Relaxed point defects in Se4Sr3Pb (Cmcm)

Each is one defect in a periodic cell, named by the atoms that it adds and removes. Nearby atoms may have rearranged, and its site needn't be the most stable one. Unless it was free, the lattice is the bulk crystal's, which may come from another functional.

One Se vacancy (Pb16Se63Sr48), relaxed in r2SCAN+rVV10:
127
Lattice="8.7012 0 8.8474 8.7012 0 -8.8474 -2.1753 24.8788 0" pbc="T T T"
Sr 9.197 4.695 -7.741
Se 9.01 7.757 -7.741
Sr 8.804 10.882 -7.741
Se 11.379 4.611 -5.583
Sr 6 20.297 -5.554
Se 5.623 23.414 -5.566
Pb 7.399 1.578 -5.513
Se 7.055 4.676 -5.52
Sr 11.197 7.748 -5.535
Sr 6.831 7.771 -5.517
Se 6.629 10.884 -5.527
Se 10.982 10.874 -5.533
Sr 6.415 14.01 -5.529
Se 6.201 17.136 -5.528
Se 5.449 1.5 -3.477
Sr 13.576 4.561 -3.353
Pb 3.549 23.328 -3.367
Sr 4.875 4.561 -3.283
Sr 9.254 4.611 -3.324
Se 4.665 7.728 -3.306
Se 13.366 7.728 -3.329
Se 9.026 7.752 -3.321
Sr 4.455 10.868 -3.314
Sr 8.809 10.876 -3.318
Sr 13.156 10.868 -3.321
Se 4.241 13.995 -3.318
Se 8.593 14.001 -3.318
Sr 4.03 17.119 -3.325
Sr 8.379 17.122 -3.32
Se 3.808 20.239 -3.332
Se 8.154 20.248 -3.32
Pb 7.888 23.36 -3.318
Se 9.65 1.528 -3.237
Se 14.15 1.5 -3.159
Pb 7.484 1.508 -1.207
Pb 11.741 1.549 -1.09
Pb 16.1 1.578 -1.122
Se 2.678 4.611 -1.053
Se 7.081 4.623 -1.11
Se 11.429 4.643 -1.109
Se 15.756 4.676 -1.115
Sr 2.496 7.748 -1.101
Sr 6.852 7.748 -1.109
Sr 11.197 7.757 -1.107
Sr 15.532 7.771 -1.119
Se 2.28 10.874 -1.102
Se 6.634 10.873 -1.108
Se 10.984 10.878 -1.106
Se 15.33 10.884 -1.109
Sr 2.066 14.002 -1.106
Sr 6.417 14 -1.108
Sr 10.767 14.004 -1.105
Se 1.859 17.126 -1.108
Se 6.201 17.126 -1.107
Se 10.55 17.13 -1.104
Sr 1.621 20.26 -1.104
Sr 5.979 20.259 -1.118
Sr 10.325 20.269 -1.104
Se 5.587 23.342 -1.114
Se 1.275 23.355 -1.126
Se 9.934 23.362 -1.107
Pb 3.001 1.405 -0.73
Se 5.235 1.549 1.106
Se 9.669 1.505 1.106
Se 14.05 1.525 1.106
Sr 4.892 4.628 1.106
Sr 9.249 4.595 1.106
Sr 13.594 4.617 1.106
Se 9.025 7.74 1.106
Se 4.679 7.756 1.106
Se 13.372 7.757 1.106
Sr 4.46 10.874 1.106
Sr 8.808 10.869 1.106
Sr 13.157 10.881 1.106
Se -0.109 13.996 1.106
Se 4.243 13.998 1.106
Se 8.591 13.994 1.106
Se 12.942 14.005 1.106
Sr -0.322 17.121 1.106
Sr 4.03 17.113 1.106
Sr 8.378 17.113 1.106
Sr 12.732 17.129 1.106
Se -0.53 20.209 1.106
Se 8.145 20.233 1.106
Se 3.806 20.251 1.106
Se 12.501 20.253 1.106
Pb 3.578 23.29 1.106
Pb 7.884 23.323 1.106
Pb 12.237 23.355 1.106
Pb -0.718 23.516 1.106
Pb 3.001 1.405 2.941
Pb 11.741 1.549 3.302
Se 7.081 4.623 3.322
Se 11.429 4.643 3.321
Sr 6.852 7.748 3.321
Sr 11.197 7.757 3.319
Se 6.634 10.873 3.319
Se 10.984 10.878 3.318
Sr 2.066 14.002 3.318
Sr 6.417 14 3.32
Sr 10.767 14.004 3.317
Se 1.859 17.126 3.32
Se 6.201 17.126 3.319
Se 10.55 17.13 3.316
Sr 1.621 20.26 3.316
Sr 5.979 20.259 3.33
Sr 10.325 20.269 3.316
Se 5.587 23.342 3.326
Se 1.275 23.355 3.338
Se 9.934 23.362 3.319
Pb 7.484 1.508 3.419
Se 9.65 1.528 5.449
Sr 9.254 4.611 5.536
Se 9.026 7.752 5.533
Sr 8.809 10.876 5.53
Se 4.241 13.995 5.53
Se 8.593 14.001 5.53
Sr 4.03 17.119 5.536
Sr 8.379 17.122 5.532
Se 3.808 20.239 5.543
Se 8.154 20.248 5.532
Pb 7.888 23.36 5.53
Pb 3.549 23.328 5.579
Sr 6.415 14.01 7.741
Se 6.201 17.136 7.74
Sr 6 20.297 7.765
Se 5.623 23.414 7.778
